Relaxed structures from a DFT study of gaseous ZrCl(NH2); name: amidochlorozirconium

They can include metastable forms and fragments. An ion may have rearranged or come apart. Learned potentials proposed many of the starting structures.

The neutral form of ZrCl(NH2) (1 Cl, 2 H, 1 N and 1 Zr atoms, triplet), relaxed in ωB97X-D3(BJ):
5
pbc="F F F"
Zr 0.899 -0.367 -0.67
Cl 0.338 -1.751 -2.511
N -0.219 0.52 0.766
H -1.218 0.506 0.92
H 0.2 1.093 1.495

The cation of ZrCl(NH2) (1 Cl, 2 H, 1 N and 1 Zr atoms, charge +1, doublet), relaxed in ωB97X-D3(BJ):
5
pbc="F F F"
Zr 1.131 -0.296 -0.663
Cl -0.106 -1.512 -2.117
N -0.076 0.462 0.668
H -1.08 0.297 0.639
H 0.131 1.049 1.472

The anion of ZrCl(NH2) (1 Cl, 2 H, 1 N and 1 Zr atoms, charge -1, doublet), relaxed in ωB97X-D3(BJ):
5
pbc="F F F"
Zr 0.371 -0.892 -0.412
Cl 1.925 -1.695 -2.12
N -0.538 0.654 0.593
H -1.179 0.273 1.295
H -0.579 1.66 0.644
